Relaxed structures: Al0.8125Ga0.1875As0.3125P0.6875/ZnSe on Ge(110)

Each layer is strained to the substrate's lattice, and an alloy is one quasirandom cell.

A superlattice of the two layers (Al26As10Ga6P22Se32Zn32), relaxed in r2SCAN:
128
Lattice="7.9903 0 0 0 11.3 0 0 0 31.3931" pbc="T T T"
As 1.996 4.295 0.987
As 5.993 4.294 0.965
Al 3.995 5.693 1.033
P 1.997 9.95 1.003
P 5.992 9.952 1.019
Al 0.003 11.261 1.038
Al 0 5.693 1.054
Al 3.991 11.263 1.057
P 0.009 1.455 2.878
P 3.987 1.454 2.912
Al 1.995 2.832 2.936
Al 5.996 2.79 2.883
P 0.007 7.171 2.911
P 3.988 7.173 2.879
Al 1.999 8.534 2.905
Al 5.991 8.523 2.919
Ga 0 0.001 4.766
Al 3.995 0.025 4.825
P 1.999 4.305 4.814
As 5.994 4.302 4.805
Ga 0.043 5.729 4.825
Ga 3.955 5.704 4.76
P 2 9.956 4.816
P 5.991 9.956 4.819
P 3.986 1.447 6.743
As 0.009 1.456 6.737
Al 2.043 2.872 6.712
P 0.008 7.167 6.742
As 3.99 7.17 6.731
Al 1.956 8.573 6.748
Al 6.038 8.564 6.743
Al 5.947 2.833 6.751
Al 0.007 0.001 8.712
Al 3.989 0.031 8.673
As 1.995 4.307 8.696
As 5.997 4.307 8.7
Al 3.995 5.737 8.714
Al 0.003 5.765 8.672
P 1.999 9.957 8.688
P 5.993 9.955 8.688
P 0.009 1.444 10.597
P 3.988 1.443 10.6
Al 1.994 2.819 10.646
Al 5.998 2.782 10.615
P 0.008 7.172 10.591
P 3.989 7.173 10.595
Al 2.002 8.534 10.6
Al 5.99 8.526 10.605
Ga 0.001 0.009 12.487
Al 3.996 0.033 12.522
P 1.998 4.309 12.516
As 5.994 4.31 12.53
Ga 0.044 5.731 12.5
Ga 3.953 5.706 12.468
P 2 9.961 12.516
P 5.992 9.961 12.514
P 3.986 1.467 14.42
Al 2.039 2.84 14.384
Al 5.952 2.799 14.441
P 0.01 7.135 14.417
As 3.989 7.13 14.446
Al 1.958 8.492 14.379
Al 6.036 8.478 14.364
As 0.011 1.461 14.451
Zn 3.989 0.059 16.28
Zn 0.002 5.716 16.268
Zn 0.006 0.015 16.365
Se 1.993 4.203 16.41
Se 6 4.2 16.438
Zn 3.997 5.673 16.356
Se 2.003 9.847 16.416
Se 5.989 9.848 16.398
Se 0 1.34 18.434
Se 3.996 1.338 18.394
Zn 1.997 2.751 18.408
Zn 5.995 2.751 18.432
Se -0.001 6.988 18.389
Se 3.997 6.991 18.43
Zn 1.999 8.398 18.413
Zn 5.992 8.404 18.402
Se 1.997 4.171 20.402
Se 5.993 4.175 20.416
Zn 0.001 5.59 20.4
Zn 3.994 5.586 20.423
Se 1.998 9.819 20.406
Se 5.992 9.82 20.401
Zn 0.001 11.232 20.424
Zn 3.994 11.236 20.401
Se 0 1.344 22.422
Se 3.994 1.344 22.408
Zn 1.996 2.761 22.407
Zn 5.992 2.759 22.413
Se 0 6.998 22.407
Se 3.994 6.999 22.422
Zn 1.997 8.414 22.413
Zn 5.991 8.414 22.41
Se 1.996 4.173 24.406
Se 5.992 4.175 24.406
Zn 3.993 5.587 24.42
Zn 7.989 5.589 24.412
Se 1.996 9.823 24.415
Se 5.991 9.822 24.414
Zn 3.993 11.239 24.416
Zn 7.989 11.237 24.424
Se 3.993 1.349 26.419
Se 7.989 1.351 26.421
Zn 1.996 2.767 26.407
Zn 5.991 2.764 26.402
Se 3.993 6.996 26.421
Se 7.989 6.995 26.419
Zn 1.996 8.409 26.413
Zn 5.991 8.409 26.415
Se 1.996 4.169 28.409
Se 5.992 4.173 28.395
Zn -0.001 5.588 28.426
Zn 3.993 5.586 28.421
Se 1.996 9.812 28.413
Se 5.991 9.813 28.416
Zn 3.993 11.22 28.409
Zn 7.989 11.218 28.403
Se 3.995 1.344 30.42
Se 7.988 1.342 30.407
Se 3.996 7.061 30.404
Se 7.988 7.062 30.419
Zn 1.994 2.831 30.474
Zn 5.993 2.835 30.452
Zn 1.999 8.551 30.533
Zn 5.99 8.559 30.542
